Relaxed point defects in ZnTiNb2O8 (C2/c)

Each is one defect in a periodic cell, named by the atoms that it adds and removes. Nearby atoms may have rearranged, and its site needn't be the most stable one. Unless it was free, the lattice is the bulk crystal's, which may come from another functional.

O in place of one Nb atom (Nb15O65Ti8Zn8, charge -3), loosely relaxed in r2SCAN:
96
Lattice="0.0789 0 -9.9653 9.3804 0 -4.893 0 -11.3836 0" pbc="T T T"
Nb 7.143 -6.75 -13.626
Zn 9.383 -3.797 -13.58
O 8.482 -7.892 -12.911
O 8.185 -10.712 -12.844
O 8.145 -5.106 -12.714
O 8.39 -2.149 -12.709
O 6.079 -0.599 -12.06
O 5.892 -9.101 -12.014
O 6.037 -6.383 -11.989
O 5.852 -3.565 -12.037
Nb 7.075 -10.318 -11.258
Zn 4.725 -1.784 -11.158
Ti 4.696 -7.484 -11.133
Nb 7.153 -4.615 -11.122
Nb 2.286 -10.157 -11.015
Nb 2.327 -4.733 -10.984
O 3.603 -6.25 -10.554
O 3.751 -9.141 -10.405
O 8.326 -9.206 -10.296
O 3.661 -3.48 -10.258
O 8.386 -3.445 -10.317
O 8.235 -0.678 -10.321
O 3.397 -0.524 -10.278
O 8.117 -6.294 -10.25
O 1.232 -8.466 -9.957
O 6.091 -10.807 -9.6
O 1.249 -4.999 -9.576
O 1.145 -2.169 -9.608
O 1.232 -10.868 -9.469
O 5.787 -7.803 -9.523
O 5.996 -5.001 -9.495
O 5.852 -2.243 -9.509
Ti 0.172 -9.408 -8.833
Zn 4.76 -9.586 -8.736
Ti 9.376 -9.565 -8.695
Ti 4.737 -3.826 -8.703
Nb 2.447 -1.109 -8.71
Nb 7.036 -1.047 -8.695
Nb 7.109 -6.748 -8.648
O 2.322 -7.103 -8.074
O 3.699 -2.228 -7.86
O 3.427 -10.803 -7.807
O 8.136 -10.682 -7.844
O 8.3 -7.949 -7.84
O 8.093 -5.104 -7.753
O 3.638 -4.916 -7.793
O 8.346 -2.117 -7.78
O 3.466 -7.908 -7.604
O 1.1 -9.3 -7.121
O 5.855 -3.513 -7.091
O 6.024 -0.607 -7.098
O 5.712 -9.129 -7.004
O 1.609 -6.463 -6.998
O 5.944 -6.378 -6.997
O 1.173 -3.433 -7.01
O 1.327 -0.711 -7.03
Nb 2.441 -4.609 -6.289
Nb 2.458 -10.28 -6.228
Nb 6.935 -10.33 -6.182
Zn 0.057 -7.569 -6.245
Ti 4.697 -7.515 -6.159
Zn 9.38 -7.479 -6.163
Nb 7.08 -4.615 -6.158
Ti 0.116 -1.838 -6.171
Zn 4.726 -1.83 -6.144
O 8.264 -3.412 -5.361
O 8.138 -0.707 -5.365
O 8.185 -9.296 -5.261
O 3.625 -9.129 -5.299
O 3.572 -6.338 -5.322
O 8.068 -6.277 -5.27
O 3.66 -3.52 -5.3
O 3.406 -0.546 -5.272
O 1.361 -5.13 -4.716
O 5.958 -10.826 -4.595
O 1.234 -10.698 -4.621
O 5.807 -7.837 -4.581
O 1.141 -2.089 -4.588
O 1.11 -7.928 -4.535
O 5.952 -5.004 -4.498
O 5.813 -2.244 -4.473
Nb 2.312 -6.727 -3.73
Zn 0.124 -3.881 -3.722
Ti 4.668 -3.853 -3.653
Nb 7.049 -1.062 -3.693
Zn 4.641 -9.575 -3.623
Nb 2.444 -0.957 -3.636
O 3.436 -4.951 -2.957
O 3.641 -2.205 -2.912
O 3.599 -7.803 -2.811
O 3.278 -10.736 -2.727
O 1.075 -9.285 -2.312
O 1.305 -6.256 -2.153
O 1.115 -3.445 -2.022
O 1.199 -0.637 -2.027
Ti 0.039 -1.893 -1.294

O in place of one Nb atom (Nb15O65Ti8Zn8, charge -5), loosely relaxed in r2SCAN:
96
Lattice="0.0789 0 -9.9653 9.3804 0 -4.893 0 -11.3836 0" pbc="T T T"
Nb 7.081 -6.734 -13.592
Zn 9.348 -3.785 -13.553
O 8.355 -7.925 -12.866
O 8.243 -10.674 -12.816
O 8.084 -5.071 -12.707
O 8.407 -2.117 -12.71
O 6.103 -0.583 -12.057
O 5.892 -9.103 -11.961
O 5.838 -3.514 -12.032
O 5.995 -6.363 -11.949
Nb 7.123 -10.313 -11.244
Zn 4.739 -1.829 -11.188
Nb 2.377 -10.214 -11.084
Ti 4.661 -7.476 -11.102
Zn 9.394 -7.519 -11.126
Nb 7.105 -4.56 -11.118
Nb 2.325 -4.759 -10.972
O 3.574 -6.262 -10.46
O 3.772 -9.161 -10.394
O 8.314 -9.172 -10.269
O 1.293 -8.36 -10.258
O 3.655 -3.485 -10.263
O 8.374 -3.417 -10.316
O 8.257 -0.66 -10.324
O 3.411 -0.565 -10.303
O 8.064 -6.262 -10.22
O 6.12 -10.796 -9.574
O 1.228 -4.942 -9.566
O 1.135 -2.126 -9.608
O 1.331 -10.749 -9.459
O 5.756 -7.81 -9.485
O 5.97 -4.99 -9.479
O 5.854 -2.239 -9.506
O 1.519 -7.948 -8.885
Ti 0.223 -9.308 -8.787
Zn 4.802 -9.545 -8.69
Ti 4.696 -3.836 -8.691
Nb 2.454 -1.092 -8.704
Nb 7.042 -1.044 -8.703
Nb 7.075 -6.736 -8.625
O 8.215 -10.705 -7.857
O 8.297 -7.954 -7.87
O 3.696 -2.238 -7.888
O 3.529 -10.888 -7.843
O 3.611 -4.944 -7.815
O 8.364 -2.126 -7.792
O 8.075 -5.117 -7.716
O 3.544 -8.398 -7.396
O 5.839 -3.516 -7.092
O 6.079 -0.632 -7.077
O 1.023 -9.321 -6.961
O 5.902 -6.407 -6.994
O 1.214 -6.204 -6.958
O 1.169 -3.363 -7.004
O 1.363 -0.648 -7.038
O 5.904 -9.155 -6.932
Nb 2.242 -4.838 -6.403
Nb 2.596 -10.119 -6.341
Zn 9.265 -7.358 -6.267
Nb 7.088 -10.367 -6.171
Ti 4.637 -7.652 -6.192
Zn 4.696 -1.881 -6.162
Ti 0.167 -1.812 -6.206
Nb 7.038 -4.616 -6.123
O 3.484 -6.37 -5.373
O 8.25 -3.412 -5.368
O 3.642 -3.547 -5.313
O 8.203 -0.711 -5.343
O 3.467 -0.488 -5.325
O 8.281 -9.259 -5.239
O 8.043 -6.259 -5.235
O 3.666 -9.116 -5.112
O 6.05 -10.816 -4.577
O 1.336 -10.631 -4.637
O 1.41 -5.03 -4.559
O 1.147 -2.04 -4.6
O 1.094 -7.881 -4.494
O 5.786 -7.827 -4.541
O 5.919 -5.003 -4.498
O 5.834 -2.23 -4.481
Ti 0.072 -9.56 -3.84
Ti 4.555 -3.818 -3.761
Nb 2.331 -6.67 -3.745
Zn 0.076 -3.86 -3.708
Nb 7.053 -1.05 -3.703
Nb 2.476 -0.915 -3.732
Zn 4.756 -9.588 -3.587
O 3.466 -4.955 -2.895
O 3.632 -2.176 -2.944
O 3.366 -10.759 -2.739
O 3.572 -7.755 -2.743
O 1.102 -9.338 -2.313
O 1.3 -6.218 -2.13
O 1.243 -0.652 -2.061
O 1.118 -3.433 -2.001
Ti 0.092 -1.91 -1.323

O in place of one Nb atom (Nb15O65Ti8Zn8, charge -2, atomic moments summing to 0.9 μB), loosely relaxed in r2SCAN:
96
Lattice="0.0789 0 -9.9653 9.3804 0 -4.893 0 -11.3836 0" pbc="T T T"
Nb 7.199 -6.711 -13.591
Zn 9.415 -3.801 -13.563
O 8.481 -7.895 -12.894
O 8.195 -10.713 -12.849
O 8.152 -5.108 -12.707
O 8.389 -2.16 -12.705
O 6.083 -0.601 -12.065
O 5.891 -9.107 -12.019
O 6.033 -6.375 -11.988
O 5.859 -3.567 -12.029
Nb 7.064 -10.328 -11.269
Zn 9.406 -7.62 -11.118
Ti 4.7 -7.49 -11.144
Nb 7.147 -4.615 -11.095
Zn 4.732 -1.784 -11.148
Nb 2.302 -10.155 -11.03
Nb 2.326 -4.738 -10.984
O 3.595 -6.273 -10.546
O 3.756 -9.146 -10.403
O 8.321 -9.223 -10.288
O 8.112 -6.305 -10.251
O 8.391 -3.456 -10.308
O 8.239 -0.695 -10.318
O 3.403 -0.524 -10.28
O 3.66 -3.495 -10.25
O 1.23 -8.435 -9.894
O 6.099 -10.826 -9.61
O 1.251 -5.035 -9.574
O 1.148 -2.175 -9.599
O 1.232 -10.871 -9.496
O 5.779 -7.808 -9.525
O 5.992 -5.005 -9.488
O 5.86 -2.255 -9.509
Zn 4.786 -9.635 -8.753
Ti 0.164 -9.437 -8.834
Ti 9.364 -9.563 -8.68
Ti 4.729 -3.813 -8.697
Nb 2.455 -1.11 -8.714
Nb 7.05 -1.061 -8.693
Nb 7.107 -6.755 -8.65
O 2.332 -7.044 -8.129
O 3.703 -2.221 -7.857
O 3.405 -10.769 -7.815
O 8.135 -10.683 -7.837
O 8.295 -7.952 -7.84
O 3.624 -4.916 -7.795
O 8.345 -2.13 -7.767
O 3.408 -7.73 -7.737
O 8.081 -5.112 -7.749
O 1.12 -9.288 -7.134
O 1.599 -6.486 -7.092
O 5.852 -3.509 -7.084
O 6.021 -0.591 -7.109
O 5.686 -9.105 -7.014
O 5.923 -6.386 -6.993
O 1.186 -3.452 -6.999
O 1.322 -0.717 -7.034
Nb 2.478 -4.579 -6.251
Nb 2.427 -10.326 -6.207
Nb 6.918 -10.318 -6.184
Nb 7.087 -4.6 -6.153
Ti 0.114 -1.854 -6.168
Ti 4.776 -7.52 -6.062
Zn 9.389 -7.499 -6.149
Zn 4.746 -1.806 -6.144
O 3.605 -9.096 -5.398
O 8.132 -0.698 -5.368
O 8.182 -9.282 -5.272
O 3.558 -6.332 -5.344
O 8.059 -6.287 -5.271
O 3.662 -3.483 -5.289
O 8.274 -3.417 -5.344
O 3.403 -0.548 -5.263
O 1.357 -5.141 -4.733
O 5.951 -10.809 -4.599
O 1.22 -10.707 -4.597
O 1.11 -7.924 -4.558
O 5.799 -7.818 -4.558
O 1.148 -2.103 -4.586
O 5.949 -4.997 -4.501
O 5.818 -2.243 -4.468
Nb 2.302 -6.727 -3.736
Zn 0.125 -3.894 -3.71
Nb 7.06 -1.07 -3.694
Zn 4.612 -9.576 -3.639
Ti 4.682 -3.851 -3.63
Nb 2.439 -0.983 -3.622
O 3.441 -4.96 -2.966
O 3.648 -2.21 -2.894
O 3.604 -7.816 -2.835
O 3.269 -10.732 -2.739
O 1.074 -9.257 -2.293
O 1.3 -6.261 -2.161
O 1.116 -3.448 -2.014
O 1.199 -0.642 -2.025
Ti 0.04 -1.898 -1.286

O in place of one Nb atom (Nb15O65Ti8Zn8, charge -4, atomic moments summing to 0.9 μB), loosely relaxed in r2SCAN:
96
Lattice="0.0789 0 -9.9653 9.3804 0 -4.893 0 -11.3836 0" pbc="T T T"
Nb 7.085 -6.732 -13.599
Zn 9.34 -3.792 -13.556
O 8.401 -7.901 -12.868
O 8.271 -10.638 -12.846
O 8.081 -5.072 -12.709
O 8.4 -2.109 -12.727
O 6.132 -0.575 -12.075
O 5.997 -6.364 -11.955
O 5.838 -3.521 -12.042
O 5.906 -9.109 -11.947
Nb 2.454 -10.312 -11.161
Nb 7.116 -10.323 -11.218
Zn 4.771 -1.854 -11.204
Ti 4.66 -7.465 -11.114
Zn 9.386 -7.521 -11.07
Nb 7.102 -4.566 -11.12
Nb 2.317 -4.762 -10.966
O 3.7 -9.139 -10.407
O 3.565 -6.278 -10.444
O 3.656 -3.506 -10.266
O 8.373 -3.423 -10.327
O 8.252 -0.666 -10.331
O 3.425 -0.6 -10.316
O 8.342 -9.206 -10.248
O 8.057 -6.266 -10.213
O 1.229 -8.119 -9.992
O 6.111 -10.789 -9.58
O 1.228 -4.956 -9.552
O 1.13 -2.107 -9.619
O 1.349 -10.674 -9.485
O 5.745 -7.823 -9.497
O 5.965 -5 -9.48
O 5.854 -2.242 -9.503
O 1.502 -7.66 -8.778
Zn 4.783 -9.526 -8.704
Ti 0.171 -9.368 -8.712
Ti 4.683 -3.855 -8.691
Nb 2.446 -1.091 -8.699
Nb 7.041 -1.056 -8.696
Nb 7.055 -6.742 -8.629
O 3.523 -10.883 -7.856
O 8.231 -10.707 -7.854
O 8.284 -7.964 -7.883
O 3.678 -2.248 -7.904
O 3.596 -4.969 -7.825
O 8.36 -2.142 -7.799
O 8.068 -5.126 -7.714
O 3.519 -8.365 -7.441
O 5.827 -3.519 -7.095
O 6.086 -0.62 -7.083
O 1.034 -9.345 -6.963
O 5.893 -6.41 -6.998
O 1.161 -3.368 -7.023
O 1.349 -0.652 -7.047
O 5.89 -9.165 -6.943
O 1.196 -6.199 -6.919
Nb 2.243 -4.823 -6.396
Nb 2.609 -10.149 -6.331
Zn 9.233 -7.367 -6.292
Nb 7.108 -10.344 -6.183
Ti 4.621 -7.645 -6.214
Zn 4.701 -1.89 -6.19
Ti 0.14 -1.827 -6.232
Nb 7.038 -4.611 -6.127
O 3.481 -6.384 -5.377
O 8.251 -3.407 -5.369
O 8.213 -0.699 -5.358
O 3.463 -0.508 -5.351
O 8.323 -9.227 -5.261
O 3.641 -3.549 -5.308
O 8.041 -6.253 -5.237
O 3.686 -9.132 -5.14
O 6.079 -10.799 -4.583
O 1.354 -10.633 -4.598
O 5.797 -7.829 -4.553
O 1.139 -2.071 -4.622
O 1.111 -7.901 -4.468
O 1.411 -5.041 -4.549
O 5.919 -5.011 -4.501
O 5.827 -2.234 -4.498
Ti 0.1 -9.553 -3.801
Ti 4.553 -3.835 -3.762
Nb 2.463 -0.981 -3.772
Nb 2.338 -6.659 -3.731
Zn 0.064 -3.88 -3.711
Nb 7.043 -1.055 -3.74
Zn 4.787 -9.571 -3.601
O 3.471 -4.976 -2.89
O 3.635 -2.19 -2.944
O 3.409 -10.791 -2.779
O 3.599 -7.77 -2.765
O 1.098 -9.301 -2.188
O 1.303 -6.25 -2.111
O 1.257 -0.676 -2.095
O 1.112 -3.449 -2.002
Ti 0.091 -1.923 -1.332

Zn in place of one O atom (Nb16O63Ti8Zn9, charge +2), loosely relaxed in r2SCAN:
96
Lattice="0.0789 0 -9.9653 9.3804 0 -4.893 0 -11.3836 0" pbc="T T T"
O 8.228 -10.681 -12.781
O 8.354 -7.905 -12.817
O 8.173 -5.084 -12.744
O 8.4 -2.13 -12.724
O 5.853 -9.124 -11.96
O 6.009 -6.353 -12.005
O 5.883 -3.55 -12.035
O 6.107 -0.597 -12.037
Nb 7.039 -10.357 -11.153
Nb 2.505 -10.307 -11.16
Ti 4.826 -7.568 -11.227
Nb 7.109 -4.634 -11.067
Zn 4.762 -1.809 -11.147
Zn 9.345 -7.845 -10.995
O 3.585 -6.328 -10.427
O 3.652 -9.061 -10.332
O 8.116 -6.316 -10.26
O 3.681 -3.544 -10.273
O 8.362 -3.463 -10.339
O 8.21 -0.714 -10.294
O 3.451 -0.563 -10.266
O 8.327 -9.328 -10.163
O 6.061 -10.831 -9.551
O 5.82 -7.828 -9.569
O 1.403 -5.1 -9.603
O 1.17 -2.104 -9.645
O 1.305 -10.69 -9.533
O 1.153 -7.91 -9.462
O 5.968 -5.025 -9.485
O 5.827 -2.29 -9.46
Nb 2.54 -6.802 -8.856
Zn 0.079 -3.643 -8.81
Ti 0.08 -9.55 -8.736
Zn 4.757 -9.583 -8.675
Ti 4.739 -3.834 -8.677
Nb 2.463 -1.071 -8.67
Nb 7.023 -1.083 -8.651
Nb 7.135 -6.795 -8.631
O 3.506 -5.073 -7.866
O 3.63 -2.311 -7.856
O 3.414 -10.808 -7.788
O 8.185 -10.735 -7.778
O 8.332 -7.981 -7.83
O 8.087 -5.118 -7.771
O 8.339 -2.144 -7.765
O 3.606 -7.857 -7.74
Zn 0.475 -5.904 -7.457
O 1.108 -9.268 -7.097
O 5.788 -3.574 -7.075
O 6.051 -0.587 -7.052
O 5.793 -9.122 -6.985
O 5.95 -6.396 -7.007
O 1.15 -3.553 -7.034
O 1.294 -0.722 -7.042
Nb 2.438 -10.321 -6.183
Nb 7.005 -10.296 -6.158
Ti 4.728 -7.536 -6.186
Nb 7.118 -4.621 -6.173
Nb 2.519 -4.549 -6.184
Ti 0.059 -1.852 -6.203
Zn 4.754 -1.802 -6.165
O 3.619 -9.11 -5.39
O 3.478 -6.339 -5.415
O 8.298 -3.401 -5.401
O 8.066 -6.275 -5.265
O 3.696 -3.438 -5.253
O 8.176 -0.661 -5.321
O 3.411 -0.571 -5.29
O 8.301 -9.221 -5.242
O 1.388 -5.119 -4.695
O 6.033 -10.797 -4.564
O 5.763 -7.862 -4.591
O 1.151 -2.172 -4.635
O 1.269 -10.718 -4.542
O 1.131 -7.979 -4.488
O 5.945 -5.011 -4.506
O 5.834 -2.267 -4.463
Zn 0.065 -3.885 -3.757
Ti 0.058 -9.608 -3.659
Zn 4.679 -9.571 -3.707
Nb 7.034 -6.773 -3.708
Nb 2.319 -6.749 -3.738
Nb 2.434 -1.087 -3.701
Nb 7.02 -1.059 -3.684
Ti 4.756 -3.843 -3.641
O 3.472 -4.976 -2.894
O 3.649 -2.247 -2.871
O 3.388 -10.794 -2.794
O 3.638 -7.814 -2.824
O 1.098 -9.237 -2.084
O 1.343 -6.254 -2.143
O 1.102 -3.402 -2.062
O 1.254 -0.656 -2.082
Nb 2.295 -4.582 -1.251
Ti 0.011 -1.788 -1.295
Zn 0.032 -7.519 -1.24

Zn in place of one O atom (Nb16O63Ti8Zn9, charge +4), loosely relaxed in r2SCAN:
96
Lattice="0.0789 0 -9.9653 9.3804 0 -4.893 0 -11.3836 0" pbc="T T T"
Ti 9.281 -9.455 -13.928
Nb 7.162 -6.76 -13.608
O 8.275 -10.593 -12.768
O 8.454 -7.951 -12.838
O 8.127 -5.1 -12.698
O 8.395 -2.075 -12.698
O 6.073 -0.498 -12.052
O 5.802 -9.005 -12.022
O 5.993 -6.314 -11.986
O 5.845 -3.516 -12.032
Nb 2.465 -10.276 -11.159
Ti 4.706 -7.438 -11.202
Nb 6.802 -10.258 -11.131
Zn 9.341 -7.366 -11.106
Nb 7.095 -4.624 -11.135
Zn 4.783 -1.82 -11.135
O 8.39 -9.302 -10.368
O 3.652 -9.064 -10.409
O 3.514 -6.331 -10.343
O 3.67 -3.521 -10.268
O 8.371 -3.455 -10.264
O 8.21 -0.714 -10.334
O 3.43 -0.534 -10.292
O 8.054 -6.236 -10.212
O 5.808 -7.841 -9.613
O 1.392 -5.108 -9.624
O 1.149 -2.127 -9.596
O 6.005 -10.749 -9.513
O 1.277 -10.649 -9.53
O 5.941 -5.008 -9.489
O 5.854 -2.247 -9.469
O 1.158 -7.994 -9.448
Zn 4.662 -9.427 -8.68
Nb 2.352 -6.728 -8.701
Zn 0.072 -3.921 -8.743
Ti 4.721 -3.835 -8.683
Nb 2.44 -1.051 -8.712
Nb 7.106 -1.092 -8.702
Ti 9.388 -9.427 -8.564
Nb 7.035 -6.745 -8.645
Zn 9.402 -3.951 -8.559
O 8.19 -10.687 -7.875
O 8.314 -7.946 -7.919
O 3.509 -5 -7.853
O 3.647 -2.214 -7.892
O 3.381 -10.701 -7.801
O 3.624 -7.813 -7.759
O 8.066 -5.135 -7.719
O 8.326 -2.149 -7.729
O 1.372 -6.278 -7.103
O 5.805 -3.564 -7.076
O 6.038 -0.606 -7.084
O 5.788 -9.095 -6.997
O 5.933 -6.354 -6.993
O 1.155 -3.453 -7.049
O 1.366 -0.645 -6.984
Zn 0.069 -10.785 -6.279
Nb 6.895 -10.391 -6.276
Ti 4.717 -7.491 -6.168
Zn 9.372 -7.409 -6.18
Nb 2.404 -4.642 -6.184
Ti 0.059 -2.137 -6.213
Zn 4.828 -2.003 -6.198
Nb 7.1 -4.622 -6.133
Ti 9.349 -1.868 -6.089
Nb 2.864 -10.646 -5.982
O 8.259 -9.177 -5.43
O 3.686 -9.102 -5.373
O 3.48 -6.345 -5.36
O 3.672 -3.558 -5.271
O 8.307 -3.41 -5.331
O 8.166 -0.645 -5.307
O 8.071 -6.259 -5.235
O 3.642 -0.712 -5.157
O 1.31 -10.61 -4.697
O 6.06 -10.743 -4.573
O 1.09 -7.931 -4.626
O 5.797 -7.798 -4.583
O 1.358 -5.09 -4.622
O 1.183 -2.08 -4.646
O 5.946 -5.022 -4.49
O 5.844 -2.269 -4.426
Zn 4.693 -9.505 -3.675
Nb 2.28 -6.763 -3.742
Ti 4.721 -3.891 -3.659
Nb 7.014 -1.043 -3.69
Nb 2.368 -1.141 -3.508
O 3.477 -5.022 -2.86
O 3.32 -10.794 -2.838
O 3.59 -7.808 -2.817
O 3.62 -2.302 -2.831
O 1.09 -9.196 -2.161
O 1.32 -6.243 -2.146
O 1.113 -3.379 -2.062
O 1.202 -0.655 -2.028
Nb 2.311 -4.584 -1.242

Zn in place of one O atom (Nb16O63Ti8Zn9, charge +3, atomic moments summing to 0.7 μB), loosely relaxed in r2SCAN:
96
Lattice="0.0789 0 -9.9653 9.3804 0 -4.893 0 -11.3836 0" pbc="T T T"
Ti 9.307 -9.471 -13.908
Nb 7.18 -6.751 -13.606
Zn 9.444 -3.904 -13.636
O 8.253 -10.614 -12.785
O 8.449 -7.955 -12.836
O 8.123 -5.093 -12.707
O 8.359 -2.115 -12.707
O 5.821 -9.024 -11.995
O 5.998 -6.323 -11.985
O 5.834 -3.518 -12.042
O 6.076 -0.52 -12.046
Nb 2.489 -10.291 -11.158
Ti 4.727 -7.441 -11.182
Zn 4.766 -1.838 -11.152
Nb 6.846 -10.284 -11.133
Zn 9.351 -7.419 -11.091
Nb 7.102 -4.607 -11.135
O 8.405 -9.299 -10.351
O 3.662 -9.072 -10.396
O 3.52 -6.337 -10.331
O 3.666 -3.525 -10.267
O 8.342 -3.431 -10.276
O 8.242 -0.668 -10.346
O 3.431 -0.557 -10.295
O 8.07 -6.234 -10.224
O 5.822 -7.83 -9.595
O 1.389 -5.115 -9.605
O 1.143 -2.143 -9.598
O 6.025 -10.757 -9.518
O 1.278 -10.674 -9.528
O 1.16 -7.994 -9.455
O 5.945 -4.999 -9.496
O 5.851 -2.241 -9.472
Zn 4.699 -9.428 -8.689
Nb 2.354 -6.74 -8.692
Ti 4.724 -3.845 -8.679
Nb 2.435 -1.067 -8.711
Nb 7.107 -1.087 -8.717
Nb 7.081 -6.746 -8.642
O 8.184 -10.697 -7.853
O 8.323 -7.952 -7.908
O 3.646 -2.228 -7.895
O 3.391 -10.72 -7.835
O 3.505 -5.006 -7.848
O 3.626 -7.825 -7.747
O 8.071 -5.117 -7.73
O 8.324 -2.144 -7.732
O 1.371 -6.299 -7.092
O 5.795 -3.552 -7.073
O 6.043 -0.608 -7.094
O 5.777 -9.099 -6.982
O 5.944 -6.351 -6.999
O 1.129 -3.472 -7.034
O 1.321 -0.745 -7
Zn 0.194 -10.634 -6.382
Nb 6.892 -10.39 -6.261
Ti 4.729 -7.471 -6.159
Zn 9.373 -7.433 -6.182
Nb 2.377 -4.641 -6.187
Ti 0.063 -2.062 -6.224
Zn 4.78 -1.954 -6.198
Nb 2.809 -10.483 -6.055
Nb 7.096 -4.611 -6.14
Ti 9.363 -1.853 -6.106
O 8.259 -9.197 -5.408
O 3.487 -6.335 -5.351
O 3.686 -9.037 -5.316
O 3.651 -3.552 -5.283
O 8.294 -3.404 -5.336
O 8.16 -0.656 -5.305
O 8.075 -6.255 -5.242
O 3.514 -0.676 -5.224
O 6.039 -10.759 -4.573
O 1.298 -10.668 -4.588
O 1.104 -7.951 -4.592
O 5.813 -7.787 -4.58
O 1.353 -5.105 -4.613
O 1.137 -2.138 -4.614
O 5.941 -5.009 -4.497
O 5.808 -2.256 -4.449
Ti 0.049 -9.495 -3.664
Zn 4.713 -9.504 -3.657
Nb 2.293 -6.77 -3.734
Zn 0.029 -3.921 -3.688
Ti 4.703 -3.879 -3.673
Nb 7.004 -1.061 -3.694
Nb 2.364 -1.111 -3.59
O 3.471 -5.009 -2.857
O 3.605 -2.276 -2.866
O 3.345 -10.782 -2.82
O 3.605 -7.798 -2.797
O 1.093 -9.203 -2.129
O 1.329 -6.255 -2.136
O 1.095 -3.402 -2.036
O 1.215 -0.666 -2.039
Nb 2.301 -4.596 -1.231

Zn in place of one O atom (Nb16O63Ti8Zn9, charge +1, atomic moments summing to 0.9 μB), loosely relaxed in r2SCAN:
96
Lattice="0.0789 0 -9.9653 9.3804 0 -4.893 0 -11.3836 0" pbc="T T T"
O 8.232 -10.679 -12.786
O 8.357 -7.908 -12.822
O 8.175 -5.084 -12.748
O 8.402 -2.123 -12.727
O 5.86 -9.129 -11.952
O 6.014 -6.358 -11.999
O 5.887 -3.558 -12.04
O 6.11 -0.6 -12.038
Nb 7.046 -10.36 -11.155
Nb 2.506 -10.312 -11.163
Ti 4.814 -7.565 -11.216
Nb 7.111 -4.639 -11.069
Zn 4.771 -1.824 -11.149
Zn 9.341 -7.815 -10.987
O 3.6 -6.309 -10.443
O 3.658 -9.071 -10.336
O 8.109 -6.312 -10.255
O 3.684 -3.541 -10.277
O 8.362 -3.458 -10.338
O 8.213 -0.716 -10.298
O 3.456 -0.565 -10.27
O 8.332 -9.322 -10.173
O 6.063 -10.825 -9.55
O 5.818 -7.826 -9.559
O 1.372 -5.081 -9.613
O 1.17 -2.101 -9.642
O 1.313 -10.685 -9.528
O 1.153 -7.912 -9.464
O 5.968 -5.009 -9.491
O 5.831 -2.28 -9.459
Nb 2.541 -6.793 -8.855
Zn 0.073 -3.642 -8.806
Zn 4.76 -9.574 -8.672
Ti 0.084 -9.538 -8.731
Ti 4.728 -3.834 -8.667
Nb 2.462 -1.062 -8.674
Nb 7.026 -1.081 -8.651
Nb 7.121 -6.786 -8.618
O 3.498 -5.072 -7.869
O 3.636 -2.296 -7.868
O 3.417 -10.804 -7.785
O 8.187 -10.734 -7.785
O 8.328 -7.979 -7.833
O 8.087 -5.112 -7.769
O 8.341 -2.147 -7.769
O 3.608 -7.865 -7.74
Zn 0.473 -5.923 -7.489
O 1.107 -9.266 -7.089
O 5.791 -3.57 -7.071
O 6.053 -0.596 -7.051
O 5.8 -9.141 -6.977
O 5.956 -6.384 -7.003
O 1.147 -3.545 -7.029
O 1.295 -0.72 -7.039
Nb 2.436 -10.321 -6.181
Nb 7.019 -10.306 -6.161
Ti 4.714 -7.556 -6.207
Nb 2.503 -4.569 -6.173
Nb 7.11 -4.629 -6.166
Ti 0.061 -1.862 -6.205
Zn 4.751 -1.812 -6.165
O 3.617 -9.122 -5.376
O 3.454 -6.34 -5.417
O 8.294 -3.402 -5.402
O 8.066 -6.279 -5.268
O 3.697 -3.437 -5.273
O 8.179 -0.667 -5.325
O 3.411 -0.572 -5.289
O 8.312 -9.229 -5.246
O 1.371 -5.116 -4.673
O 6.038 -10.801 -4.564
O 5.774 -7.88 -4.58
O 1.152 -2.167 -4.633
O 1.268 -10.72 -4.538
O 1.132 -7.981 -4.482
O 5.944 -5.021 -4.506
O 5.837 -2.267 -4.465
Ti 0.059 -9.589 -3.663
Zn 4.694 -9.563 -3.704
Nb 7.02 -6.78 -3.712
Nb 2.326 -6.742 -3.738
Zn 0.061 -3.881 -3.748
Nb 2.433 -1.082 -3.7
Nb 7.019 -1.057 -3.692
Ti 4.743 -3.845 -3.647
O 3.463 -4.978 -2.9
O 3.651 -2.244 -2.876
O 3.395 -10.791 -2.796
O 3.637 -7.815 -2.818
O 1.099 -9.239 -2.085
O 1.342 -6.261 -2.137
O 1.111 -3.394 -2.061
O 1.258 -0.65 -2.078
Ti 0.02 -1.804 -1.297
Zn 0.029 -7.517 -1.239
Nb 2.296 -4.594 -1.239
